Relaxed crystal structures

SrMg2O3 (Immm), relaxed in r2SCAN+rVV10:
{"group": "Immm", "cell": {"a": 3.341, "b": 4.131, "c": 10.525}, "sites": [["Sr", "2a", 0, 0, 0], ["Mg", "4i", 0, 0, 0.3105], ["O", "2c", 0.5, 0.5, 0], ["O", "4j", 0.5, 0, 0.201]]}

Mg4Si2O7(OH)2·H2O (Imm2), relaxed in r2SCAN+rVV10:
{"group": "Imm2", "cell": {"a": 8.455, "b": 10.716, "c": 5.056}, "sites": [["Mg", "8e", 0.2028, 0.1621, 0], ["Si", "4d", 0, 0.1462, 0.507], ["O", "8e", 0.159, 0.207, 0.6325], ["O", "4d", 0, 0.1601, 0.1885], ["O", "4c", 0.3044, 0, 0.0306], ["O", "2a", 0, 0, 0.6046], ["O", "2b", 0.5, 0, 0.5368], ["H", "4c", 0.3822, 0, 0.1706], ["H", "4c", 0.4114, 0, 0.6596]]}

Mg4Si2O7(NH2)(OH) (Cm), relaxed in r2SCAN+rVV10:
{"group": "Im", "cell": {"a": 8.338, "b": 10.884, "c": 5.082, "beta": 90.1}, "sites": [["Mg", "4b", 0.2, 0.1633, 0], ["Mg", "4b", 0.7869, 0.16, 0.0005], ["Si", "4b", -0.0066, 0.145, 0.5044], ["O", "4b", 0.1514, 0.2084, 0.6344], ["O", "4b", 0.8289, 0.1985, 0.6313], ["O", "4b", -0.0064, 0.1644, 0.1883], ["O", "2a", 0.0028, 0, 0.5896], ["O", "2a", 0.6925, 0, 0.0689], ["H", "2a", 0.6289, 0, 0.2264], ["N", "2a", 0.3128, 0, 0.0722], ["H", "2a", 0.3367, 0, 0.2695], ["H", "2a", 0.4243, 0, 0.9896]]}

Mg2(CH2O2N)(BO3) (C2), relaxed in r2SCAN+rVV10:
{"group": "C2", "cell": {"a": 8.545, "b": 4.924, "c": 8.33, "beta": 117.09}, "sites": [["B", "2a", 0, 0, 0], ["O", "2a", 0, 0.279, 0], ["O", "4c", 0.1295, 0.8636, -0.0219], ["Mg", "4c", 0.8734, 0.4906, 0.0992], ["O", "4c", 0.9593, 0.4428, 0.3533], ["C", "2b", 0, 0.5692, 0.5], ["N", "2b", 0, 0.8432, 0.5], ["H", "4c", 0.9702, -0.0486, 0.3872]]}

Mg2(CH2O2N)(BO3) (P21), relaxed in r2SCAN+rVV10:
{"group": "P2_1", "cell": {"a": 8.51, "b": 4.92, "c": 8.132, "beta": 114.73}, "sites": [["B", "2a", 0.7401, 0, -0.0283], ["O", "2a", 0.7374, 0.2786, -0.0391], ["O", "2a", 0.8768, 0.8593, -0.0359], ["O", "2a", 0.6092, 0.8665, -0.0046], ["Mg", "2a", 0.6278, 0.4954, 0.0831], ["Mg", "2a", 0.8884, 0.4892, 0.8857], ["O", "2a", 0.7591, 0.493, 0.3396], ["O", "2a", 0.8528, 0.4907, 0.6382], ["C", "2a", 0.8021, 0.3658, 0.488], ["N", "2a", 0.7915, 0.0922, 0.4861], ["H", "2a", 0.7666, -0.0149, 0.3723], ["H", "2a", -0.1619, -0.0161, 0.6019]]}

Mg2(CH2O2N)(BO3) (Ama2), relaxed in r2SCAN+rVV10:
{"group": "Ama2", "cell": {"a": 14.949, "b": 8.554, "c": 4.926}, "sites": [["B", "4a", 0, 0, 0], ["O", "4a", 0, 0, 0.2787], ["O", "8c", 0.9906, 0.1392, 0.8631], ["Mg", "8c", 0.0492, 0.8299, 0.4915], ["O", "8c", 0.1759, 0.8112, 0.4466], ["C", "4b", 0.25, 0.8124, 0.5728], ["N", "4b", 0.25, 0.8147, 0.8467], ["H", "8c", 0.1929, 0.8138, 0.9549]]}

Mg2(BO3)(OH) (Ama2), relaxed in r2SCAN+rVV10:
{"group": "Ama2", "cell": {"a": 10.45, "b": 8.523, "c": 4.921}, "sites": [["B", "4a", 0, 0, 0], ["O", "4a", 0, 0, 0.279], ["O", "8c", 0.9793, 0.139, 0.8637], ["Mg", "8c", 0.0719, 0.8278, 0.4882], ["O", "4b", 0.25, 0.7983, 0.3929], ["H", "4b", 0.25, 0.7814, 0.1991]]}

Mg2(CH2O2N)(BO3) (C2), relaxed in r2SCAN+rVV10:
{"group": "C2", "cell": {"a": 8.509, "b": 4.95, "c": 12.738, "beta": 102.79}, "sites": [["Mg", "4c", 0.1451, 0, 0.4403], ["Mg", "4c", 0.1874, 0.5449, 0.0596], ["B", "2a", 0, 0.0476, 0], ["B", "2b", 0, 0.4944, 0.5], ["C", "4c", 0.0789, 0.1646, 0.7508], ["O", "2a", 0, 0.3259, 0], ["O", "2b", 0, 0.7714, 0.5], ["O", "4c", 0.0513, 0.0357, 0.287], ["O", "4c", 0.1414, 0.3534, 0.5068], ["O", "4c", 0.1421, 0.9108, 0.0071], ["O", "4c", 0.2133, 0.0457, 0.7871], ["N", "4c", 0.0738, 0.4368, 0.753], ["H", "4c", 0.0322, 0.5356, 0.2681], ["H", "4c", 0.1755, 0.5471, 0.7752]]}

Mg2(CH2O2N)(BO3) (Ama2), relaxed in r2SCAN:
{"group": "Ama2", "cell": {"a": 8.511, "b": 15.105, "c": 4.932}, "sites": [["B", "4b", 0.25, 0.2253, 0], ["O", "4b", 0.25, 0.2229, 0.2782], ["O", "8c", 0.1084, 0.227, 0.864], ["Mg", "8c", 0.0625, 0.196, 0.4881], ["O", "8c", 0.0125, 0.0731, 0.4466], ["C", "4a", 0, 0, 0.5725], ["N", "4a", 0, 0, 0.8458], ["H", "8c", 0.0094, 0.0563, 0.9536]]}

Mg2SiO3(OH)2 (P31m), relaxed in r2SCAN+rVV10:
{"group": "P31m", "cell": {"a": 5.283, "c": 24.119}, "sites": [["O", "3c", 0.5089, 0, 0], ["Si", "2b", "1/3", "2/3", 0.0251], ["O", "2b", "1/3", "2/3", 0.0913], ["O", "1a", 0, 0, 0.0927], ["H", "1a", 0, 0, 0.0529], ["Mg", "3c", 0.3315, 0, 0.1394], ["O", "3c", 0.6665, 0, 0.1861], ["Mg", "1a", 0, 0, 0.2407], ["Mg", "2b", "1/3", "2/3", 0.2393], ["O", "3c", 0.3343, 0, 0.28], ["H", "3c", 0.3479, 0, 0.3197], ["O", "3c", 0.4856, 0, 0.4001], ["Si", "2b", "1/3", "2/3", 0.4252], ["O", "2b", "1/3", "2/3", 0.4913], ["O", "1a", 0, 0, 0.4932], ["H", "1a", 0, 0, 0.4535], ["Mg", "3c", 0.3318, 0, 0.5399], ["O", "3c", 0.6657, 0, 0.5804], ["H", "3c", 0.6532, 0, 0.6201], ["O", "3c", 0.5094, 0, 0.7], ["Si", "2b", "1/3", "2/3", 0.7252], ["O", "2b", "1/3", "2/3", 0.7913], ["O", "1a", 0, 0, 0.7932], ["H", "1a", 0, 0, 0.7535], ["Mg", "3c", 0.3318, 0, 0.8399], ["O", "3c", 0.6657, 0, 0.8804], ["H", "3c", 0.6533, 0, 0.9201]]}

Mg4Si2O7(OH)2·H2O (Cm), relaxed in r2SCAN+rVV10:
{"group": "Cm", "cell": {"a": 9.733, "b": 10.772, "c": 5.07, "beta": 121.07}, "sites": [["Mg", "4b", 0, 0.1598, 0], ["Mg", "4b", 0.0891, 0.3392, 0.59], ["H", "2a", 0.163, 0, 0.9484], ["H", "2a", 0.2165, 0, 0.5128], ["H", "2a", 0.3739, 0, 0.3127], ["H", "2a", 0.38, 0, 0.8142], ["Si", "4b", 0.2944, 0.3551, 0.2864], ["O", "2a", 0.1104, 0, 0.069], ["O", "2a", 0.2662, 0, 0.7361], ["O", "2a", 0.4872, 0, 0.4614], ["O", "2a", 0.796, 0, 0.1872], ["O", "4b", 0.1336, 0.2942, 0.0019], ["O", "4b", 0.295, 0.3434, 0.6052], ["O", "4b", 0.4549, 0.2935, 0.3206]]}

Mg2(BO3)(OH) (P21), relaxed in r2SCAN+rVV10:
{"group": "P2_1", "cell": {"a": 8.259, "b": 4.903, "c": 5.786, "beta": 125.01}, "sites": [["B", "2a", 0.708, 0, 0.8902], ["O", "2a", 0.7007, 0.2777, 0.8528], ["O", "2a", 0.8549, 0.8497, 0.9044], ["O", "2a", 0.5784, 0.8754, 0.933], ["Mg", "2a", 0.6491, 0.506, 0.0807], ["Mg", "2a", 0.8773, 0.4829, 0.7959], ["O", "2a", 0.8854, 0.4845, 0.4668], ["H", "2a", 0.9695, 0.3342, 0.4855]]}

Mg2(BO3)(OH) (Pnma), relaxed in r2SCAN+rVV10:
{"group": "Pbnm", "cell": {"a": 4.626, "b": 10.475, "c": 5.792}, "sites": [["Mg", "4a", 0, 0, 0], ["Mg", "4c", 1.0169, 0.2695, 0.25], ["B", "4c", 0.4726, 0.1264, 0.25], ["O", "4c", 0.7652, 0.1039, 0.25], ["O", "8d", 0.3185, 0.1467, 0.0461], ["O", "4c", 0.1604, 0.8958, 0.25], ["H", "4c", 0.0092, 0.8329, 0.25]]}

Mg2(BO3)(OH) (Pna21), relaxed in r2SCAN+rVV10:
{"group": "Pna2_1", "cell": {"a": 10.132, "b": 4.56, "c": 6.038}, "sites": [["Mg", "4a", -0.0022, 0.003, 0], ["Mg", "4a", 0.2702, -0.0015, 0.236], ["B", "4a", 0.0649, 0.45, 0.3004], ["O", "4a", 0.0851, 0.7376, 0.2457], ["O", "4a", 0.9508, 0.2954, 0.2456], ["O", "4a", 0.1543, 0.2866, 0.4302], ["O", "4a", 0.174, 0.2041, 0.9657], ["H", "4a", 0.2233, 0.0468, 0.8939]]}
